Relaxed crystal structures

Pt2InSb (P-6m2), relaxed in r2SCAN:
{"group": "P-6m2", "cell": {"a": 4.145, "c": 5.481}, "sites": [["Pt", "2g", 0, 0, 0.2514], ["In", "1c", "1/3", "2/3", 0], ["Sb", "1f", "2/3", "1/3", 0.5]]}

Ni2InSb (P-6m2), relaxed in r2SCAN:
{"group": "P-6m2", "cell": {"a": 3.944, "c": 5.067}, "sites": [["Ni", "2g", 0, 0, 0.2569], ["In", "1c", "1/3", "2/3", 0], ["Sb", "1f", "2/3", "1/3", 0.5]]}

Pt2InBi (P-6m2), relaxed in r2SCAN:
{"group": "P-6m2", "cell": {"a": 4.248, "c": 5.517}, "sites": [["Pt", "2g", 0, 0, 0.2444], ["In", "1c", "1/3", "2/3", 0], ["Bi", "1f", "2/3", "1/3", 0.5]]}

Pd2InSb (P-6m2), relaxed in r2SCAN:
{"group": "P-6m2", "cell": {"a": 4.095, "c": 5.567}, "sites": [["Pd", "2g", 0, 0, 0.2537], ["In", "1c", "1/3", "2/3", 0], ["Sb", "1f", "2/3", "1/3", 0.5]]}

Pt2InAs (P-6m2), relaxed in PBEsol:
{"group": "P-6m2", "cell": {"a": 3.979, "c": 5.454}, "sites": [["Pt", "2g", 0, 0, 0.2588], ["In", "1c", "1/3", "2/3", 0], ["As", "1f", "2/3", "1/3", 0.5]]}

CuIn (P63/mmc), relaxed in r2SCAN:
{"group": "P6_3/mmc", "cell": {"a": 4.184, "c": 4.912}, "sites": [["Cu", "2a", 0, 0, 0], ["In", "2c", "1/3", "2/3", 0.25]]}

CuIn (P6/mmm), relaxed in r2SCAN:
{"group": "P6/mmm", "cell": {"a": 5.317, "c": 4.499}, "sites": [["Cu", "3f", 0.5, 0, 0], ["In", "1a", 0, 0, 0], ["In", "2d", "1/3", "2/3", 0.5]]}

Cu3In2Ga (P6/mmm), relaxed in PBEsol:
{"group": "P6/mmm", "cell": {"a": 5.099, "c": 4.555}, "sites": [["Cu", "3f", 0.5, 0, 0], ["Ga", "1a", 0, 0, 0], ["In", "2d", "1/3", "2/3", 0.5]]}

Cu3In2Al (P6/mmm), relaxed in PBEsol:
{"group": "P6/mmm", "cell": {"a": 5.106, "c": 4.53}, "sites": [["Cu", "3f", 0.5, 0, 0], ["Al", "1a", 0, 0, 0], ["In", "2d", "1/3", "2/3", 0.5]]}

PtAuInSn (P3m1), relaxed in r2SCAN:
{"group": "P3m1", "cell": {"a": 4.252, "c": 5.456}, "sites": [["Pt", "1a", 0, 0, 0], ["Au", "1a", 0, 0, 0.5], ["In", "1b", "1/3", "2/3", 0.2346], ["Sn", "1c", "2/3", "1/3", 0.7763]]}

PtCuInSn (P3m1), relaxed in PBEsol:
{"group": "P3m1", "cell": {"a": 4.142, "c": 5.165}, "sites": [["Pt", "1a", 0, 0, 0], ["Cu", "1a", 0, 0, 0.5007], ["In", "1b", "1/3", "2/3", 0.2566], ["Sn", "1c", "2/3", "1/3", 0.7493]]}

MgPd3In (I4mm), relaxed in PBEsol:
{"group": "I4mm", "cell": {"a": 3.209, "c": 15.494}, "sites": [["Pd", "2a", 0, 0, 0], ["In", "2a", 0, 0, 0.6055], ["Pd", "2a", 0, 0, 0.201], ["Mg", "2a", 0, 0, 0.3961], ["Pd", "2a", 0, 0, 0.8067]]}

Cu3In2Ga (P6/mmm), relaxed in r2SCAN:
{"group": "P6/mmm", "cell": {"a": 5.127, "c": 4.582}, "sites": [["Cu", "3f", 0.5, 0, 0], ["Ga", "1a", 0, 0, 0], ["In", "2d", "1/3", "2/3", 0.5]]}
